Relaxed crystal structures

Gd(OH)Se (P21/m), relaxed in r2SCAN:
{"group": "P2_1/m", "cell": {"a": 5.757, "b": 4.063, "c": 6.519, "beta": 114.31}, "sites": [["Gd", "2e", 0.1478, 0.25, 0.2808], ["O", "2e", 0.8297, 0.25, 0.9055], ["H", "2e", 0.6567, 0.25, 0.8959], ["Se", "2e", 0.6862, 0.25, 0.3539]]}

Gd4Y12O23 (P1), relaxed in r2SCAN:
{"group": "P1", "cell": {"a": 9.244, "b": 9.238, "c": 9.228, "alpha": 109.47, "beta": 109.4, "gamma": 109.49}, "sites": [["Gd", "1a", 0.5, 0.5, 0.5], ["Gd", "1a", 0.5011, 0.0065, -0.0034], ["Gd", "1a", 0.0028, 0.5068, 0.0015], ["Gd", "1a", -0.0003, 0.0071, 0.5008], ["Y", "1a", 0.2514, 0.2252, 0.9698], ["Y", "1a", 0.9705, 0.2578, 0.2209], ["Y", "1a", 0.22, 0.9743, 0.2511], ["Y", "1a", 0.7518, 0.2867, 0.5331], ["Y", "1a", 0.5319, 0.756, 0.2759], ["Y", "1a", 0.2833, 0.5383, 0.7495], ["Y", "1a", 0.7521, 0.7882, 0.0298], ["Y", "1a", 0.0304, 0.7564, 0.7824], ["Y", "1a", 0.7859, 0.0414, 0.7557], ["Y", "1a", 0.242, 0.7262, 0.4701], ["Y", "1a", 0.4699, 0.2539, 0.7198], ["Y", "1a", 0.719, 0.4752, 0.2516], ["O", "1a", 0.5431, 0.5332, 0.7733], ["O", "1a", 0.7731, 0.5452, 0.5308], ["O", "1a", 0.738, 1.0005, 0.9644], ["O", "1a", 0.9612, 0.7375, 0.9912], ["O", "1a", 0.9919, 0.9675, 0.7338], ["O", "1a", 0.77, 0.7338, 0.2561], ["O", "1a", 0.2536, 0.7747, 0.7272], ["O", "1a", 0.7319, 0.267, 0.7733], ["O", "1a", 0.9675, 0.5161, 0.241], ["O", "1a", 0.239, 0.9757, 0.5113], ["O", "1a", 0.5125, 0.2503, 0.9721], ["O", "1a", 0.4718, 0.2323, 0.4598], ["O", "1a", 0.4596, 0.4799, 0.232], ["O", "1a", 0.233, 0.4697, 0.4714], ["O", "1a", 0.2719, 0.0189, 0.0439], ["O", "1a", 0.0455, 0.2777, 0.0148], ["O", "1a", 0.0147, 0.0502, 0.2716], ["O", "1a", 0.2315, 0.2794, 0.743], ["O", "1a", 0.7423, 0.2353, 0.273], ["O", "1a", 0.2757, 0.7483, 0.235], ["O", "1a", 0.0321, 0.4938, 0.7584], ["O", "1a", 0.7544, 0.0318, 0.4901], ["O", "1a", 0.4898, 0.765, 0.0284]]}

Gd12Al12O35 (Pm), relaxed in r2SCAN:
{"group": "Pm", "cell": {"a": 7.457, "b": 7.435, "c": 11.841, "beta": 108.99}, "sites": [["Gd", "1a", 0.674, 0, 0.318], ["Gd", "1a", 0.0076, 0, 0.9836], ["Gd", "1a", 0.3409, 0, 0.6492], ["Gd", "1a", 0.5196, 0, 0.99], ["Gd", "1a", 0.8456, 0, 0.6547], ["Gd", "1a", 0.1883, 0, 0.3238], ["Gd", "1b", 0.3262, 0.5, 0.6831], ["Gd", "1b", 0.9923, 0.5, 0.0157], ["Gd", "1b", 0.659, 0.5, 0.3484], ["Gd", "1b", 0.4807, 0.5, 0.0099], ["Gd", "1b", 0.1468, 0.5, 0.3431], ["Gd", "1b", 0.8159, 0.5, 0.6767], ["Al", "2c", 0.333, 0.25, 0.166], ["Al", "2c", 0.667, 0.2494, 0.8332], ["Al", "2c", 0, 0.2494, 0.5004], ["Al", "2c", 0.1665, 0.249, 0.8327], ["Al", "2c", 0.4993, 0.2503, 0.4993], ["Al", "2c", 0.8336, 0.2495, 0.1667], ["O", "1a", 0.2123, 0, 0.8642], ["O", "1a", 0.8782, 0, 0.1964], ["O", "1a", 0.6129, 0, 0.8135], ["O", "1a", 0.9459, 0, 0.481], ["O", "1a", 0.2795, 0, 0.1469], ["O", "1b", 0.7891, 0.5, 0.1373], ["O", "1b", 0.4558, 0.5, 0.4706], ["O", "1b", 0.1225, 0.5, 0.8036], ["O", "1b", 0.3877, 0.5, 0.186], ["O", "1b", 0.0537, 0.5, 0.5198], ["O", "1b", 0.7205, 0.5, 0.8514], ["O", "2c", 0.572, 0.211, 0.1433], ["O", "2c", 0.9053, 0.2102, 0.8098], ["O", "2c", 0.2392, 0.2103, 0.477], ["O", "2c", 0.7851, 0.2112, -0.0003], ["O", "2c", 0.1177, 0.2116, 0.6663], ["O", "2c", 0.4514, 0.2116, 0.333], ["O", "2c", 0.4283, 0.2897, 0.8561], ["O", "2c", 0.095, 0.2897, 0.1898], ["O", "2c", 0.7606, 0.2872, 0.5233], ["O", "2c", 0.2151, 0.2896, -0.0002], ["O", "2c", 0.8824, 0.2896, 0.3338], ["O", "2c", 0.5493, 0.2859, 0.6661]]}

Sr6Gd12Al12O41 (Cm), relaxed in r2SCAN:
{"group": "Cm", "cell": {"a": 19.654, "b": 5.249, "c": 15.75, "beta": 90.03}, "sites": [["Gd", "2a", 0.502, 0, 0.008], ["Sr", "2a", 0.5, 0, 0.3358], ["Sr", "2a", 0.4993, 0, 0.669], ["Sr", "2a", 0.0015, 0, 0.1715], ["Sr", "2a", -0.0004, 0, 0.5026], ["Sr", "2a", -0.0002, 0, 0.8354], ["Sr", "2a", 0.1838, 0, 0.1691], ["Gd", "2a", 0.1811, 0, 0.5015], ["Gd", "2a", 0.1811, 0, 0.8369], ["Gd", "2a", 0.8186, 0, 0.1681], ["Gd", "2a", 0.818, 0, 0.5037], ["Gd", "2a", 0.8181, 0, 0.8356], ["Gd", "2a", 0.6808, 0, 0.0044], ["Gd", "2a", 0.6797, 0, 0.3367], ["Gd", "2a", 0.6805, 0, 0.6696], ["Gd", "2a", 0.3187, 0, 0.0042], ["Gd", "2a", 0.3183, 0, 0.3355], ["Gd", "2a", 0.3177, 0, 0.6697], ["Al", "2a", 0.0959, 0, 0.0024], ["Al", "2a", 0.094, 0, 0.3362], ["Al", "2a", 0.0947, 0, 0.6698], ["Al", "2a", 0.9065, 0, 0.0019], ["Al", "2a", 0.9046, 0, 0.3358], ["Al", "2a", 0.9052, 0, 0.6698], ["Al", "2a", 0.5954, 0, 0.1705], ["Al", "2a", 0.5937, 0, 0.5033], ["Al", "2a", 0.5937, 0, 0.8365], ["Al", "2a", 0.4045, 0, 0.1693], ["Al", "2a", 0.4037, 0, 0.5032], ["Al", "2a", 0.4045, 0, 0.8364], ["O", "2a", -0.0011, 0, 0.3384], ["O", "2a", -0.0002, 0, 0.6695], ["O", "2a", 0.4995, 0, 0.1654], ["O", "2a", 0.4986, 0, 0.5035], ["O", "2a", 0.499, 0, 0.8415], ["O", "2a", 0.2013, 0, 0.9969], ["O", "2a", 0.2035, 0, 0.3432], ["O", "2a", 0.2024, 0, 0.6723], ["O", "2a", 0.7974, 0, 1.0059], ["O", "2a", 0.7955, 0, 0.3317], ["O", "2a", 0.7958, 0, 0.6718], ["O", "2a", 0.702, 0, 0.1637], ["O", "2a", 0.7033, 0, 0.5033], ["O", "2a", 0.7027, 0, 0.8387], ["O", "2a", 0.305, 0, 0.1634], ["O", "2a", 0.2964, 0, 0.5063], ["O", "2a", 0.2967, 0, 0.8359], ["O", "4b", 0.0966, 0.2574, 0.0817], ["O", "4b", 0.1011, 0.2548, 0.255], ["O", "4b", 0.1028, 0.2501, 0.4208], ["O", "4b", 0.1036, 0.2506, 0.5869], ["O", "4b", 0.1028, 0.2508, 0.7536], ["O", "4b", 0.1007, 0.2518, 0.9199], ["O", "4b", 0.9017, 0.2512, 0.0832], ["O", "4b", 0.8969, 0.249, 0.2524], ["O", "4b", 0.8937, 0.2499, 0.4196], ["O", "4b", 0.8954, 0.2494, 0.5869], ["O", "4b", 0.8963, 0.2501, 0.7533], ["O", "4b", 0.8962, 0.2509, 0.9199]]}

Gd8Hf8O27 (P-4m2), relaxed in r2SCAN:
{"group": "P-4m2", "cell": {"a": 7.447, "c": 10.53}, "sites": [["Gd", "4j", 0.251, 0, 0.1255], ["Gd", "4k", 0.2501, 0.5, 0.625], ["Hf", "4j", 0.2497, 0, 0.6256], ["Hf", "4k", 0.2495, 0.5, 0.1245], ["O", "1c", 0.5, 0.5, 0.5], ["O", "2g", 0, 0.5, 0.7498], ["O", "2e", 0, 0, 0.2852], ["O", "4h", 0.2865, 0.2865, 0], ["O", "2f", 0.5, 0.5, 0.2092], ["O", "4i", 0.2101, 0.2101, 0.5], ["O", "2g", 0, 0.5, 0.0376], ["O", "2g", 0, 0.5, 0.4601], ["O", "8l", 0.2896, 0.2125, 0.7494]]}

Gd12Al12O35 (P1), relaxed in r2SCAN:
{"group": "P1", "cell": {"a": 5.245, "b": 9.134, "c": 12.956, "alpha": 90.49, "beta": 89.95, "gamma": 90.03}, "sites": [["Gd", "1a", 0.508, 0.679, 0.571], ["Gd", "1a", 0.5121, 0.346, 0.9034], ["Gd", "1a", 0.5114, 0.0125, 0.2369], ["Gd", "1a", 0.9937, 0.179, 0.0703], ["Gd", "1a", 0.9936, 0.8452, 0.4047], ["Gd", "1a", 0.9941, 0.5147, 0.735], ["Gd", "1a", 0.0117, 0.8188, 0.9295], ["Gd", "1a", 0.0105, 0.1543, 0.5967], ["Gd", "1a", 0.0104, 0.4865, 0.263], ["Gd", "1a", 0.4937, 0.6528, 0.0966], ["Gd", "1a", 0.494, 0.9863, 0.7627], ["Gd", "1a", 0.4935, 0.3209, 0.4296], ["Al", "1a", 0.5025, -0.0007, -0.0002], ["Al", "1a", 0.5019, 0.6671, 0.3334], ["Al", "1a", 0.5033, 0.3333, 0.6672], ["Al", "1a", 0.5021, 0.3327, 0.1667], ["Al", "1a", 0.5018, 0.0001, 0.4995], ["Al", "1a", 0.5038, 0.6654, 0.8333], ["Al", "1a", 0.0029, 0.1663, 0.8334], ["Al", "1a", 0.0026, 0.8328, 0.1668], ["Al", "1a", 0.0011, 0.5009, 0.4999], ["Al", "1a", 0.0028, 0.4992, -0.0002], ["Al", "1a", 0.0024, 0.1661, 0.3335], ["Al", "1a", 0.0015, 0.8331, 0.6659], ["O", "1a", 0.0775, 0.3269, 0.9224], ["O", "1a", 0.0767, 0.9946, 0.2549], ["O", "1a", 0.4301, 0.4947, 0.7549], ["O", "1a", 0.4285, 0.1609, 0.0884], ["O", "1a", 0.4294, 0.8283, 0.4217], ["O", "1a", 0.9287, 0.671, 0.0783], ["O", "1a", 0.9295, 0.0043, 0.7449], ["O", "1a", 0.9291, 0.3382, 0.4121], ["O", "1a", 0.5755, 0.5043, 0.2455], ["O", "1a", 0.5764, 0.8378, 0.9108], ["O", "1a", 0.575, 0.1723, 0.5781], ["O", "1a", 0.7176, 0.1207, 0.9179], ["O", "1a", 0.7176, 0.7873, 0.2512], ["O", "1a", 0.7195, 0.4547, 0.5851], ["O", "1a", 0.7176, 0.4017, 0.0586], ["O", "1a", 0.7173, 0.069, 0.3919], ["O", "1a", 0.72, 0.7346, 0.725], ["O", "1a", 0.788, 0.2871, 0.7511], ["O", "1a", 0.7874, 0.9537, 0.0843], ["O", "1a", 0.786, 0.6202, 0.4179], ["O", "1a", 0.7879, 0.5684, 0.8919], ["O", "1a", 0.7872, 0.2353, 0.2253], ["O", "1a", 0.7863, 0.9034, 0.5591], ["O", "1a", 0.2873, 0.8779, 0.0817], ["O", "1a", 0.2876, 0.2115, 0.7484], ["O", "1a", 0.2863, 0.5468, 0.4163], ["O", "1a", 0.2875, 0.5975, 0.9414], ["O", "1a", 0.2868, 0.9296, 0.6075], ["O", "1a", 0.287, 0.2643, 0.275], ["O", "1a", 0.2177, 0.7115, 0.2486], ["O", "1a", 0.218, 0.0442, 0.9149], ["O", "1a", 0.2188, 0.382, 0.5827], ["O", "1a", 0.2178, 0.4308, 0.1083], ["O", "1a", 0.2194, 0.7621, 0.7727], ["O", "1a", 0.2173, 0.0981, 0.4418]]}

La8Gd8Al16O47 (Pm), relaxed in r2SCAN:
{"group": "Pm", "cell": {"a": 7.529, "b": 7.504, "c": 15.064, "beta": 89.92}, "sites": [["Gd", "1a", 0.513, 0, 0.4955], ["Gd", "1a", 0.5169, 0, 0.9968], ["Gd", "1a", 0.0199, 0, 0.2485], ["Gd", "1a", 0.017, 0, 0.7469], ["Gd", "1b", 0.4923, 0.5, 0.7585], ["Gd", "1b", 0.9923, 0.5, 0.0089], ["Gd", "1b", 0.4933, 0.5, 0.2575], ["Gd", "1b", 0.9908, 0.5, 0.5092], ["La", "1a", 0.5043, 0, 0.2484], ["La", "1a", 0.0049, 0, 0.4968], ["La", "1a", 0.5047, 0, 0.7474], ["La", "1a", 0.0046, 0, 0.9978], ["La", "1b", 0.4947, 0.5, 0.0027], ["La", "1b", 0.9939, 0.5, 0.2525], ["La", "1b", 0.4946, 0.5, 0.5024], ["La", "1b", 0.9941, 0.5, 0.7527], ["Al", "2c", 0.2513, 0.2499, 0.1248], ["Al", "2c", 0.751, 0.2494, 0.3752], ["Al", "2c", 0.2514, 0.2495, 0.625], ["Al", "2c", 0.7513, 0.25, 0.875], ["Al", "2c", 0.2492, 0.2501, 0.8761], ["Al", "2c", 0.7494, 0.2493, 0.1263], ["Al", "2c", 0.2486, 0.2518, 0.3756], ["Al", "2c", 0.7489, 0.2492, 0.6258], ["O", "1a", 0.2837, 0, 0.894], ["O", "1a", 0.7842, 0, 0.1445], ["O", "1a", 0.7845, 0, 0.6451], ["O", "1a", 0.7188, 0, 0.8654], ["O", "1a", 0.2192, 0, 0.1157], ["O", "1a", 0.7236, 0, 0.3648], ["O", "1a", 0.2185, 0, 0.6158], ["O", "1b", 0.7291, 0.5, 0.1105], ["O", "1b", 0.2332, 0.5, 0.3603], ["O", "1b", 0.7291, 0.5, 0.6096], ["O", "1b", 0.2294, 0.5, 0.8602], ["O", "1b", 0.2879, 0.5, 0.1419], ["O", "1b", 0.7834, 0.5, 0.3924], ["O", "1b", 0.2877, 0.5, 0.6409], ["O", "1b", 0.7877, 0.5, 0.8923], ["O", "2c", 0.4999, 0.215, 0.1138], ["O", "2c", 0.0004, 0.2183, 0.364], ["O", "2c", 0.4999, 0.2144, 0.6137], ["O", "2c", -0.0001, 0.2146, 0.8636], ["O", "2c", 0.761, 0.2202, 0.0004], ["O", "2c", 0.2609, 0.2218, 0.2502], ["O", "2c", 0.7605, 0.2206, 0.5001], ["O", "2c", 0.2609, 0.2211, 0.7502], ["O", "2c", 0.4997, 0.2801, 0.8809], ["O", "2c", -0.0002, 0.2811, 0.6302], ["O", "2c", 0.4983, 0.2726, 0.3814], ["O", "2c", -0.0002, 0.2808, 0.1309], ["O", "2c", 0.2263, 0.2848, 0.0004], ["O", "2c", 0.7264, 0.2857, 0.7503], ["O", "2c", 0.228, 0.2813, 0.4998], ["O", "2c", 0.7259, 0.2861, 0.2507]]}

Gd16ScAl15O47 (P1), relaxed in r2SCAN:
{"group": "P1", "cell": {"a": 9.12, "b": 10.688, "c": 9.129, "alpha": 90.02, "beta": 70.49, "gamma": 90.02}, "sites": [["Gd", "1a", 0.379, 0.27, 0.871], ["Gd", "1a", 0.8762, 0.2704, 0.3779], ["Gd", "1a", 0.3753, 0.7669, 0.8743], ["Gd", "1a", 0.8749, 0.7665, 0.375], ["Gd", "1a", 0.6151, 0.0177, 0.6344], ["Gd", "1a", 0.1197, 0.0128, 0.1346], ["Gd", "1a", 0.6152, 0.5195, 0.6333], ["Gd", "1a", 0.1188, 0.5202, 0.1334], ["Gd", "1a", 0.3759, 0.4754, 0.3727], ["Gd", "1a", 0.8733, 0.4797, 0.8731], ["Gd", "1a", 0.3755, 0.9754, 0.3731], ["Gd", "1a", 0.8753, 0.9729, 0.874], ["Gd", "1a", 0.6103, 0.2245, 0.1367], ["Gd", "1a", 0.1197, 0.2244, 0.6271], ["Gd", "1a", 0.6163, 0.7264, 0.1332], ["Gd", "1a", 0.1177, 0.727, 0.632], ["Sc", "1a", -0.0026, 0.2467, 0.0059], ["Al", "1a", 0.2436, 0.247, 0.2493], ["Al", "1a", 0.7441, 0.2475, 0.753], ["Al", "1a", 0.2462, 0.7469, 0.254], ["Al", "1a", 0.746, 0.7472, 0.7536], ["Al", "1a", 0.4968, 0.2469, 0.5027], ["Al", "1a", -0.0042, 0.7466, 0.0039], ["Al", "1a", 0.496, 0.7473, 0.5031], ["Al", "1a", 0.2477, -0.0058, 0.7514], ["Al", "1a", 0.7448, -0.005, 0.257], ["Al", "1a", 0.2478, 0.499, 0.7503], ["Al", "1a", 0.7451, 0.4996, 0.2561], ["Al", "1a", 0.4964, -0.0036, 0.0021], ["Al", "1a", -0.0055, -0.0043, 0.5051], ["Al", "1a", 0.4961, 0.4979, 0.0023], ["Al", "1a", -0.0036, 0.4984, 0.504], ["O", "1a", 0.6583, 0.2381, 0.5912], ["O", "1a", 0.1586, 0.7403, 0.0913], ["O", "1a", 0.658, 0.7395, 0.5917], ["O", "1a", 0.3345, 0.4912, 0.914], ["O", "1a", 0.832, 0.4919, 0.4199], ["O", "1a", 0.335, 0.9862, 0.9142], ["O", "1a", 0.8313, 0.9841, 0.4208], ["O", "1a", 0.8209, 0.259, 0.9167], ["O", "1a", 0.3356, 0.2547, 0.4115], ["O", "1a", 0.8331, 0.7538, 0.9166], ["O", "1a", 0.3344, 0.755, 0.4149], ["O", "1a", 0.6584, 0.0054, 0.0913], ["O", "1a", 0.1596, 0.0032, 0.589], ["O", "1a", 0.6576, 0.5059, 0.0914], ["O", "1a", 0.1603, 0.5086, 0.5881], ["O", "1a", 0.372, 0.141, 0.6656], ["O", "1a", 0.8691, 0.1349, 0.1802], ["O", "1a", 0.373, 0.6415, 0.6658], ["O", "1a", 0.8711, 0.6429, 0.1676], ["O", "1a", 0.5812, 0.1392, 0.8749], ["O", "1a", 0.0829, 0.1393, 0.3777], ["O", "1a", 0.5843, 0.6404, 0.8763], ["O", "1a", 0.0836, 0.6404, 0.3755], ["O", "1a", 0.4116, 0.3919, 0.6259], ["O", "1a", 0.9079, 0.3989, 0.1388], ["O", "1a", 0.4092, 0.8898, 0.6291], ["O", "1a", 0.9087, 0.8901, 0.1301], ["O", "1a", 0.6164, 0.3917, 0.8382], ["O", "1a", 0.1192, 0.3907, 0.3422], ["O", "1a", 0.6199, 0.8896, 0.8414], ["O", "1a", 0.1183, 0.8888, 0.3427], ["O", "1a", 0.6205, 0.3532, 0.3397], ["O", "1a", 0.1282, 0.3572, 0.8293], ["O", "1a", 0.6185, 0.853, 0.3404], ["O", "1a", 0.1203, 0.8507, 0.8397], ["O", "1a", 0.4079, 0.354, 0.1276], ["O", "1a", 0.9097, 0.3543, 0.6307], ["O", "1a", 0.4079, 0.8543, 0.1309], ["O", "1a", 0.909, 0.8536, 0.6332], ["O", "1a", 0.5806, 0.102, 0.3788], ["O", "1a", 0.0878, 0.0955, 0.8722], ["O", "1a", 0.5823, 0.604, 0.3771], ["O", "1a", 0.0825, 0.6032, 0.8774], ["O", "1a", 0.3721, 0.1032, 0.1644], ["O", "1a", 0.8739, 0.1042, 0.6676], ["O", "1a", 0.373, 0.6042, 0.1655], ["O", "1a", 0.8739, 0.605, 0.6664]]}

La4Gd12Al16O47 (Pm), relaxed in r2SCAN:
{"group": "Pm", "cell": {"a": 7.499, "b": 7.477, "c": 14.979, "beta": 90.21}, "sites": [["Gd", "1a", 0.516, 0, 0.4935], ["Gd", "1a", 0.5253, 0, 0.9948], ["Gd", "1a", 0.0233, 0, 0.2443], ["Gd", "1a", 0.0234, 0, 0.7449], ["Gd", "1a", 0.0127, 0, 0.989], ["Gd", "1b", 0.4886, 0.5, 0.7623], ["Gd", "1b", 0.9869, 0.5, 0.012], ["Gd", "1b", 0.4894, 0.5, 0.2562], ["Gd", "1b", 0.99, 0.5, 0.5119], ["Gd", "1b", 0.4787, 0.5, 0.0071], ["Gd", "1b", 0.984, 0.5, 0.2562], ["Gd", "1b", 0.9835, 0.5, 0.7559], ["La", "1a", 0.5095, 0, 0.2463], ["La", "1a", 0.0089, 0, 0.4936], ["La", "1a", 0.5098, 0, 0.7452], ["La", "1b", 0.4953, 0.5, 0.5034], ["Al", "2c", 0.2486, 0.2502, 0.1235], ["Al", "2c", 0.7535, 0.2511, 0.3741], ["Al", "2c", 0.2536, 0.2517, 0.6261], ["Al", "2c", 0.7548, 0.2516, 0.8765], ["Al", "2c", 0.2498, 0.252, 0.8765], ["Al", "2c", 0.752, 0.2503, 0.1247], ["Al", "2c", 0.2489, 0.2525, 0.3735], ["Al", "2c", 0.7521, 0.2505, 0.6268], ["O", "1a", 0.2839, 0, 0.8964], ["O", "1a", 0.785, 0, 0.1453], ["O", "1a", 0.7884, 0, 0.6446], ["O", "1a", 0.7164, 0, 0.8656], ["O", "1a", 0.2058, 0, 0.1105], ["O", "1a", 0.7246, 0, 0.3656], ["O", "1a", 0.2182, 0, 0.616], ["O", "1b", 0.7181, 0.5, 0.1031], ["O", "1b", 0.2283, 0.5, 0.3549], ["O", "1b", 0.7308, 0.5, 0.6102], ["O", "1b", 0.2218, 0.5, 0.8555], ["O", "1b", 0.2951, 0.5, 0.1381], ["O", "1b", 0.7905, 0.5, 0.3899], ["O", "1b", 0.2931, 0.5, 0.6406], ["O", "1b", 0.7983, 0.5, 0.8902], ["O", "2c", 0.5006, 0.2143, 0.1077], ["O", "2c", 0.002, 0.2187, 0.3586], ["O", "2c", 0.5029, 0.213, 0.6108], ["O", "2c", 0.0027, 0.2098, 0.8602], ["O", "2c", 0.7842, 0.213, 0.0005], ["O", "2c", 0.2717, 0.2188, 0.2481], ["O", "2c", 0.7711, 0.2249, 0.5001], ["O", "2c", 0.2753, 0.2208, 0.7513], ["O", "2c", 0.5023, 0.2886, 0.8901], ["O", "2c", 0.003, 0.2872, 0.6382], ["O", "2c", 0.4998, 0.2736, 0.3833], ["O", "2c", -0.0001, 0.2927, 0.1393], ["O", "2c", 0.2184, 0.2886, 0], ["O", "2c", 0.7249, 0.2888, 0.7517], ["O", "2c", 0.2233, 0.2826, 0.4995], ["O", "2c", 0.7236, 0.2917, 0.2494]]}

CeGd3O6 (Ia-3), relaxed in r2SCAN:
{"group": "Ia-3", "cell": {"a": 10.896}, "sites": [["Ce", "8b", 0.25, 0.25, 0.25], ["Gd", "24d", 0.9704, 0, 0.25], ["O", "48e", 0.3934, 0.1475, 0.3799]]}

La4Gd12Al16O47 (Pm), relaxed in r2SCAN:
{"group": "Pm", "cell": {"a": 7.493, "b": 14.956, "c": 7.495, "beta": 90.22}, "sites": [["La", "1a", 0.5003, 0, 0.4959], ["La", "1a", 0.0012, 0, 0.9927], ["La", "1a", 0.5019, 0, 0.9974], ["La", "1a", 0.0085, 0, 0.5013], ["Gd", "2c", 0.4869, 0.2514, 0.5182], ["Gd", "2c", 0.9858, 0.2512, 0.0202], ["Gd", "2c", 0.4821, 0.2509, 0.0141], ["Gd", "2c", 0.9795, 0.2516, 0.513], ["Gd", "1b", 0.5158, 0.5, 0.4761], ["Gd", "1b", 0.0159, 0.5, 0.9755], ["Gd", "1b", 0.5239, 0.5, 0.9843], ["Gd", "1b", 0.0247, 0.5, 0.484], ["Al", "2c", 0.2488, 0.1286, 0.2538], ["Al", "2c", 0.7486, 0.1287, 0.7541], ["Al", "2c", 0.2455, 0.1311, 0.7506], ["Al", "2c", 0.7464, 0.128, 0.2515], ["Al", "2c", 0.2502, 0.3761, 0.2485], ["Al", "2c", 0.7499, 0.3761, 0.7492], ["Al", "2c", 0.2512, 0.3761, 0.75], ["Al", "2c", 0.7511, 0.3762, 0.25], ["O", "1a", 0.7736, 0, 0.2799], ["O", "1a", 0.7231, 0, 0.7288], ["O", "1a", 0.2222, 0, 0.2286], ["O", "2c", 0.7208, 0.253, 0.2097], ["O", "2c", 0.2206, 0.2535, 0.7081], ["O", "2c", 0.2917, 0.2529, 0.2784], ["O", "2c", 0.791, 0.253, 0.7798], ["O", "1b", 0.2802, 0.5, 0.7947], ["O", "1b", 0.78, 0.5, 0.295], ["O", "1b", 0.7047, 0.5, 0.7205], ["O", "1b", 0.2054, 0.5, 0.2195], ["O", "2c", 0.4984, 0.1135, 0.2352], ["O", "2c", -0.0009, 0.1139, 0.7359], ["O", "2c", 0.7641, 0.1139, 0.0016], ["O", "2c", 0.265, 0.1139, 0.5021], ["O", "2c", 0.4973, 0.1442, 0.7686], ["O", "2c", -0.0015, 0.1456, 0.2688], ["O", "2c", 0.2323, 0.144, 0.0013], ["O", "2c", 0.7314, 0.1455, 0.5025], ["O", "2c", 0.5007, 0.3953, 0.2139], ["O", "2c", 0.0005, 0.3955, 0.7138], ["O", "2c", 0.7862, 0.3952, -0.0004], ["O", "2c", 0.2862, 0.3954, 0.4991], ["O", "2c", 0.5, 0.3562, 0.7852], ["O", "2c", 0, 0.3565, 0.285], ["O", "2c", 0.2147, 0.3563, -0.0001], ["O", "2c", 0.7151, 0.3565, 0.5002]]}
